Relaxed structures: Cu(111) on Nb2C(0001) (anti-CdI2 structure)

The metal film is strained to fit the substrate, and the learned potential PET-MAD placed it. DFT then relaxed the substrate's upper half and the film's two nearest planes, with the rest of the film rigid.

The interface (18 C, 52 Cu and 36 Nb atoms), relaxed in r2SCAN+rVV10:
106
Lattice="9.3808 0 0 -4.6904 8.124 0 0 0 26.8621" pbc="T T F"
Nb 1.563 0.903 5.5
Nb 4.69 0.903 5.5
Nb 7.817 0.903 5.5
Nb 0 3.611 5.5
Nb 3.127 3.611 5.5
Nb 6.254 3.611 5.5
Nb -1.564 6.319 5.5
Nb 1.563 6.319 5.5
Nb 4.69 6.319 5.5
C 0 0 6.696
C 3.127 0 6.696
C 6.254 0 6.696
C -1.563 2.708 6.696
C 1.564 2.708 6.696
C 4.691 2.708 6.696
C -3.127 5.416 6.696
C 0 5.416 6.696
C 3.127 5.416 6.696
Nb 0 1.805 7.938
Nb 3.127 1.805 7.938
Nb 6.254 1.805 7.938
Nb -1.564 4.513 7.938
Nb 1.564 4.513 7.938
Nb 4.69 4.513 7.938
Nb -3.127 7.221 7.938
Nb 0 7.221 7.938
Nb 3.127 7.221 7.938
Nb 1.548 0.914 10.445
Nb 4.679 0.903 10.438
Nb 7.805 0.902 10.439
Nb 6.243 3.61 10.437
Nb -1.562 6.315 10.445
Nb 4.67 6.31 10.445
Nb -0.009 3.617 10.465
Nb 3.108 3.61 10.461
Nb 1.554 6.312 10.464
C 6.25 0 11.672
C 9.371 0.002 11.652
C 1.544 2.706 11.703
C 4.672 2.703 11.672
C 7.801 2.719 11.674
C -0.008 5.421 11.712
C 3.118 5.413 11.703
C 6.239 5.418 11.651
C -1.576 8.122 11.653
Nb -0.052 1.787 12.909
Nb 3.115 1.775 12.911
Nb 6.239 1.808 12.893
Nb -1.61 4.534 12.914
Nb 1.56 4.507 12.943
Nb 4.709 4.494 12.908
Nb -3.14 7.222 12.873
Nb 3.14 7.243 12.911
Nb -0.01 7.267 12.909
Cu 2.7 0.042 15.09
Cu 4.977 0.945 15.087
Cu 7.607 1.213 15.094
Cu 1.26 2.078 15.12
Cu 3.566 3.088 15.123
Cu 6.049 3.332 15.089
Cu -0.782 3.489 15.138
Cu 3.809 5.556 15.113
Cu -2.982 5.756 15.088
Cu -0.518 6.035 15.127
Cu 1.766 7.067 15.129
Cu 4.842 7.831 15.083
Cu 1.495 4.574 15.409
Cu -0.238 1.069 17.122
Cu 4.79 2.289 17.15
Cu 5.402 4.773 17.123
Cu -3.179 7.255 17.145
Cu -0.634 7.821 17.125
Cu 6.518 0.412 17.153
Cu 2.361 1.613 17.173
Cu 7.286 2.839 17.157
Cu 0.452 3.461 17.244
Cu 2.983 4.187 17.236
Cu -1.465 5.281 17.173
Cu 1.087 6.031 17.244
Cu 3.629 6.766 17.164
Cu 1.145 0.601 19.169
Cu 3.671 1.226 19.169
Cu 6.196 1.851 19.169
Cu -0.659 2.476 19.169
Cu 1.867 3.1 19.169
Cu 4.392 3.725 19.169
Cu -2.463 4.35 19.169
Cu 0.063 4.975 19.169
Cu 2.588 5.6 19.169
Cu 5.114 6.225 19.169
Cu -1.741 6.85 19.169
Cu 0.784 7.475 19.169
Cu 3.31 8.1 19.169
Cu 2.588 0.184 21.225
Cu 5.114 0.809 21.225
Cu 7.639 1.434 21.225
Cu 0.784 2.059 21.225
Cu 3.31 2.684 21.225
Cu 5.835 3.309 21.225
Cu -1.02 3.934 21.225
Cu 1.506 4.559 21.225
Cu 4.031 5.183 21.225
Cu -2.824 5.808 21.225
Cu -0.298 6.433 21.225
Cu 2.227 7.058 21.225
Cu 4.753 7.683 21.225

The substrate's slab alone (18 C and 36 Nb atoms), relaxed in r2SCAN+rVV10:
54
Lattice="9.3808 0 0 -4.6904 8.124 0 0 0 26.8621" pbc="T T F"
Nb 1.563 0.903 5.5
Nb 4.69 0.903 5.5
Nb 7.817 0.903 5.5
Nb 0 3.611 5.5
Nb 3.127 3.611 5.5
Nb 6.254 3.611 5.5
Nb -1.564 6.319 5.5
Nb 1.563 6.319 5.5
Nb 4.69 6.319 5.5
C 0 0 6.696
C 3.127 0 6.696
C 6.254 0 6.696
C -1.563 2.708 6.696
C 1.564 2.708 6.696
C 4.691 2.708 6.696
C -3.127 5.416 6.696
C 0 5.416 6.696
C 3.127 5.416 6.696
Nb 0 1.805 7.938
Nb 3.127 1.805 7.938
Nb 6.254 1.805 7.938
Nb -1.564 4.513 7.938
Nb 1.564 4.513 7.938
Nb 4.69 4.513 7.938
Nb -3.127 7.221 7.938
Nb 0 7.221 7.938
Nb 3.127 7.221 7.938
Nb 1.565 0.905 10.461
Nb 4.692 0.905 10.461
Nb 7.819 0.905 10.461
Nb 0.002 3.613 10.461
Nb 3.129 3.613 10.461
Nb 6.256 3.613 10.461
Nb -1.562 6.321 10.461
Nb 1.565 6.321 10.461
Nb 4.692 6.321 10.461
C 0.002 0.002 11.7
C 3.129 0.002 11.7
C 6.256 0.002 11.7
C -1.562 2.71 11.7
C 1.565 2.71 11.7
C 4.692 2.71 11.7
C -3.125 5.418 11.7
C 0.002 5.418 11.7
C 3.129 5.418 11.7
Nb 0.002 1.807 12.898
Nb 3.129 1.807 12.898
Nb 6.256 1.807 12.898
Nb -1.562 4.515 12.898
Nb 1.565 4.515 12.898
Nb 4.692 4.515 12.898
Nb -3.125 7.223 12.898
Nb 0.002 7.223 12.898
Nb 3.129 7.223 12.898

The strained film alone (52 Cu atoms), relaxed in r2SCAN+rVV10:
52
Lattice="9.3808 0 0 -4.6904 8.124 0 0 0 26.8621" pbc="T T F"
Cu 2.518 0.307 15.257
Cu 5.043 0.932 15.257
Cu 7.569 1.557 15.257
Cu 0.714 2.182 15.257
Cu 3.239 2.807 15.257
Cu 5.765 3.432 15.257
Cu -1.09 4.057 15.257
Cu 1.435 4.682 15.257
Cu 3.961 5.307 15.257
Cu -2.894 5.932 15.257
Cu -0.369 6.556 15.257
Cu 2.157 7.181 15.257
Cu 4.682 7.806 15.257
Cu 6.485 0.514 17.246
Cu -0.37 1.14 17.246
Cu 2.156 1.764 17.246
Cu 4.681 2.389 17.246
Cu 7.207 3.014 17.246
Cu 0.352 3.639 17.246
Cu 2.877 4.264 17.246
Cu 5.403 4.889 17.246
Cu -1.452 5.514 17.246
Cu 1.073 6.139 17.246
Cu 3.599 6.764 17.246
Cu -3.256 7.389 17.246
Cu -0.731 8.014 17.246
Cu 7.93 0.097 19.253
Cu 1.075 0.722 19.253
Cu 3.6 1.347 19.253
Cu 6.126 1.972 19.253
Cu -0.729 2.597 19.253
Cu 1.796 3.222 19.253
Cu 4.322 3.847 19.253
Cu -2.533 4.472 19.253
Cu -0.008 5.097 19.253
Cu 2.518 5.722 19.253
Cu 5.043 6.347 19.253
Cu -1.812 6.972 19.253
Cu 0.714 7.596 19.253
Cu 2.518 0.306 21.309
Cu 5.043 0.931 21.309
Cu 7.569 1.556 21.309
Cu 0.714 2.181 21.309
Cu 3.239 2.806 21.309
Cu 5.765 3.43 21.309
Cu -1.09 4.055 21.309
Cu 1.435 4.68 21.309
Cu 3.961 5.305 21.309
Cu -2.894 5.93 21.309
Cu -0.369 6.555 21.309
Cu 2.157 7.18 21.309
Cu 4.683 7.805 21.309
